Relaxed structures from a DFT study of O on Se's site in free-standing monolayer 2H-MoSe2

They can include metastable forms and reference structures, such as a clean host or a free molecule. Learned potentials proposed many of the starting structures, and made any amorphous part.

A slab (Mo81OSe161), relaxed in r2SCAN+rVV10:
243
Lattice="29.733 0 0 -14.8665 25.7495 0 0 0 19" pbc="T T F"
Se 0 1.907 7.672
Se 3.299 1.921 7.895
Se 26.434 1.921 7.895
Se -1.661 4.758 7.895
Se 1.661 4.758 7.895
Se 4.963 4.773 7.947
Se 24.77 4.773 7.947
Se 0 7.634 7.935
Se 14.866 21.926 7.947
Se -13.229 24.793 7.895
Se -9.907 24.794 7.935
Se 9.907 24.793 7.934
Se 13.229 24.793 7.895
Se 6.604 1.912 7.959
Se 9.909 1.91 7.99
Se 13.214 1.909 8.004
Se 16.518 1.909 8.004
Se 19.823 1.91 7.99
Se 23.129 1.912 7.959
Se 8.262 4.77 7.984
Se 11.564 4.77 8.003
Se 14.866 4.77 8.009
Se 18.169 4.77 8.003
Se 21.471 4.77 7.984
Se -3.306 7.624 7.959
Se 3.306 7.624 7.959
Se 6.61 7.631 7.984
Se 9.912 7.63 8.003
Se 13.215 7.63 8.012
Se 16.518 7.63 8.012
Se 19.82 7.63 8.003
Se 23.123 7.631 7.984
Se -4.957 10.488 7.99
Se -1.654 10.491 7.977
Se 1.653 10.491 7.976
Se 4.957 10.488 7.99
Se 8.261 10.491 8.003
Se 11.564 10.491 8.012
Se 14.866 10.491 8.015
Se 18.169 10.491 8.012
Se 21.472 10.491 8.003
Se -6.609 13.35 8.004
Se -3.305 13.351 7.997
Se 0 13.353 7.993
Se 3.305 13.351 7.997
Se 6.609 13.35 8.004
Se 9.912 13.351 8.009
Se 13.215 13.351 8.012
Se 16.518 13.351 8.012
Se 19.821 13.351 8.009
Se -8.261 16.212 8.004
Se -4.957 16.212 8.004
Se -1.652 16.213 8.003
Se 1.652 16.213 8.002
Se 4.957 16.212 8.003
Se 8.261 16.212 8.004
Se 11.563 16.211 8.003
Se 14.866 16.211 8.003
Se 18.169 16.211 8.003
Se -9.914 19.074 7.99
Se -6.608 19.073 7.997
Se -3.304 19.073 8.003
Se 0 19.074 8.004
Se 3.304 19.073 8.003
Se 6.608 19.073 7.997
Se 9.914 19.074 7.99
Se 13.215 19.071 7.984
Se 16.518 19.07 7.984
Se -11.568 21.936 7.959
Se -8.259 21.933 7.977
Se -4.955 21.934 7.993
Se -1.652 21.935 8.003
Se 1.652 21.935 8.003
Se 4.955 21.934 7.993
Se 8.259 21.933 7.977
Se 11.568 21.935 7.959
Se -6.606 24.797 7.977
Se -3.303 24.797 7.997
Se 0 24.797 8.004
Se 3.303 24.797 7.997
Se 6.606 24.797 7.976
Mo 0 0.124 9.481
Mo -1.545 2.799 9.481
Mo 1.544 2.799 9.481
Mo 3.278 0.015 9.555
Mo 6.588 0.005 9.613
Mo 9.901 0.002 9.645
Mo 19.832 0.002 9.645
Mo 23.145 0.005 9.613
Mo 26.455 0.015 9.554
Mo 4.923 2.864 9.592
Mo 8.241 2.86 9.635
Mo 21.491 2.86 9.635
Mo 24.81 2.864 9.592
Mo -3.29 5.693 9.592
Mo 0 5.693 9.554
Mo 3.29 5.693 9.592
Mo 6.596 5.716 9.63
Mo 23.137 5.716 9.63
Mo -4.946 8.568 9.635
Mo -1.647 8.563 9.613
Mo 1.647 8.563 9.613
Mo 4.946 8.568 9.635
Mo -3.301 11.435 9.645
Mo 0 11.434 9.638
Mo 3.301 11.435 9.645
Mo -11.571 20.043 9.635
Mo -8.266 20.035 9.645
Mo 8.266 20.035 9.645
Mo 11.571 20.043 9.635
Mo 14.867 20.04 9.63
Mo -13.233 22.915 9.592
Mo -9.925 22.903 9.613
Mo -6.617 22.894 9.638
Mo 6.617 22.894 9.638
Mo 9.925 22.903 9.613
Mo 13.233 22.915 9.592
Mo 13.212 0.001 9.659
Mo 16.521 0.001 9.659
Mo 11.555 2.861 9.657
Mo 14.866 2.861 9.663
Mo 18.177 2.861 9.657
Mo 9.904 5.719 9.655
Mo 13.212 5.721 9.666
Mo 16.521 5.721 9.666
Mo 19.829 5.719 9.655
Mo 8.253 8.579 9.655
Mo 11.56 8.581 9.667
Mo 14.866 8.582 9.671
Mo 18.173 8.581 9.667
Mo 21.48 8.579 9.655
Mo -6.603 11.438 9.656
Mo 6.603 11.438 9.656
Mo 9.909 11.443 9.666
Mo 13.214 11.445 9.671
Mo 16.519 11.445 9.671
Mo 19.824 11.443 9.666
Mo -8.259 14.305 9.663
Mo -4.955 14.302 9.659
Mo -1.651 14.3 9.654
Mo 1.651 14.3 9.654
Mo 4.955 14.302 9.659
Mo 8.259 14.305 9.663
Mo 11.563 14.308 9.666
Mo 14.866 14.309 9.667
Mo 18.17 14.308 9.666
Mo -9.914 17.173 9.657
Mo -6.61 17.169 9.659
Mo -3.305 17.166 9.66
Mo 0 17.165 9.66
Mo 3.305 17.166 9.66
Mo 6.61 17.169 9.659
Mo 9.914 17.173 9.656
Mo 13.215 17.174 9.655
Mo 16.517 17.174 9.655
Mo -4.96 20.03 9.654
Mo -1.653 20.028 9.66
Mo 1.653 20.028 9.66
Mo 4.96 20.03 9.654
Mo -3.308 22.891 9.655
Mo 0 22.89 9.66
Mo 3.308 22.891 9.654
O 0 1.908 10.503
Se 3.192 1.916 11.202
Se 26.54 1.915 11.201
Se -1.603 4.668 11.201
Se 1.603 4.668 11.201
Se 0 7.574 11.25
Se -9.959 24.824 11.25
Se 9.959 24.824 11.25
Se -13.277 24.888 11.202
Se 13.277 24.888 11.201
Se 6.558 1.909 11.27
Se 9.888 1.908 11.302
Se 13.208 1.907 11.316
Se 16.525 1.907 11.316
Se 19.845 1.908 11.302
Se 23.175 1.909 11.27
Se 4.922 4.749 11.265
Se 24.811 4.749 11.265
Se 8.237 4.761 11.298
Se 11.552 4.765 11.316
Se 14.866 4.766 11.322
Se 18.181 4.765 11.316
Se 21.496 4.761 11.298
Se -3.281 7.586 11.27
Se 3.281 7.586 11.27
Se 6.59 7.614 11.298
Se 9.9 7.623 11.316
Se 13.211 7.627 11.325
Se 16.522 7.627 11.325
Se 19.833 7.623 11.316
Se 23.143 7.614 11.298
Se -4.944 10.47 11.302
Se -1.646 10.46 11.287
Se 1.646 10.46 11.287
Se 4.944 10.47 11.302
Se 8.251 10.483 11.316
Se 11.558 10.489 11.325
Se 14.866 10.491 11.328
Se 18.175 10.489 11.325
Se 21.482 10.483 11.316
Se -6.604 13.346 11.316
Se -3.3 13.339 11.309
Se 0 13.335 11.305
Se 3.3 13.338 11.309
Se 6.604 13.346 11.316
Se 9.909 13.353 11.322
Se 13.214 13.356 11.325
Se 16.519 13.356 11.325
Se 19.824 13.353 11.322
Se -8.263 16.219 11.316
Se -4.957 16.212 11.316
Se -1.652 16.207 11.315
Se 1.652 16.207 11.315
Se 4.957 16.212 11.316
Se 8.262 16.219 11.316
Se 11.565 16.224 11.316
Se 14.866 16.225 11.316
Se 18.168 16.224 11.316
Se -9.923 19.094 11.302
Se -6.617 19.083 11.309
Se -3.309 19.076 11.315
Se 0 19.074 11.317
Se 3.309 19.076 11.315
Se 6.617 19.083 11.309
Se 9.923 19.094 11.302
Se 13.219 19.096 11.298
Se 16.514 19.096 11.298
Se -4.97 21.943 11.305
Se -1.657 21.938 11.315
Se 1.656 21.938 11.315
Se 4.97 21.943 11.305
Se -11.589 21.976 11.27
Se -8.283 21.955 11.288
Se 8.283 21.955 11.287
Se 11.589 21.976 11.27
Se 14.866 21.973 11.265
Se -6.636 24.806 11.288
Se -3.317 24.8 11.309
Se 0 24.798 11.316
Se 3.317 24.8 11.309
Se 6.636 24.806 11.287
